Relaxed crystal structures

MgIrZn2 (I4/mmm), relaxed in r2SCAN:
{"group": "I4/mmm", "cell": {"a": 3.803, "c": 7.905}, "sites": [["Mg", "2a", 0, 0, 0], ["Ir", "2b", 0, 0, 0.5], ["Zn", "4d", 0, 0.5, 0.25]]}

MgOsGe2 (Cmcm), relaxed in r2SCAN:
{"group": "Cmcm", "cell": {"a": 3.254, "b": 9.915, "c": 7.914}, "sites": [["Mg", "4c", 0, 0.0493, 0.25], ["Os", "4c", 0, 0.7758, 0.25], ["Ge", "8f", 0, 0.3669, 0.0294]]}

MgOsSi2 (Cmcm), relaxed in r2SCAN:
{"group": "Cmcm", "cell": {"a": 3.152, "b": 9.631, "c": 7.739}, "sites": [["Mg", "4c", 0, 0.0462, 0.25], ["Os", "4c", 0, 0.7746, 0.25], ["Si", "8f", 0, 0.3649, 0.0293]]}

MgFeGe2 (Cmcm), relaxed in r2SCAN:
{"group": "Cmcm", "cell": {"a": 3.445, "b": 9.612, "c": 7.553}, "sites": [["Mg", "4c", 0, 0.0551, 0.25], ["Fe", "4c", 0, 0.7779, 0.25], ["Ge", "8f", 0, 0.3526, 0.04]]}

MgPtGe2 (Cmcm), no spin, relaxed in r2SCAN:
{"group": "Cmcm", "cell": {"a": 3.92, "b": 9.36, "c": 7.622}, "sites": [["Mg", "4c", 0, 0.077, 0.25], ["Pt", "4c", 0, 0.7905, 0.25], ["Ge", "8f", 0, 0.3635, 0.0422]]}

MgOsGe2 (P42/mnm), relaxed in r2SCAN:
{"group": "P4_2/mnm", "cell": {"a": 6.797, "c": 6.16}, "sites": [["Mg", "4c", 0, 0.5, 0], ["Os", "4f", 0.3497, 0.3497, 0], ["Ge", "8j", 0.1392, 0.1392, 0.2378]]}

MgOsGe2 (Immm), relaxed in r2SCAN:
{"group": "Immm", "cell": {"a": 3.969, "b": 8.569, "c": 16.869}, "sites": [["Mg", "4h", 0, 0.257, 0.5], ["Mg", "4i", 0, 0, 0.313], ["Os", "8l", 0, 0.2531, 0.143], ["Ge", "8l", 0, 0.3459, 0.2889], ["Ge", "4i", 0, 0, 0.0766], ["Ge", "4j", 0.5, 0, 0.4279]]}
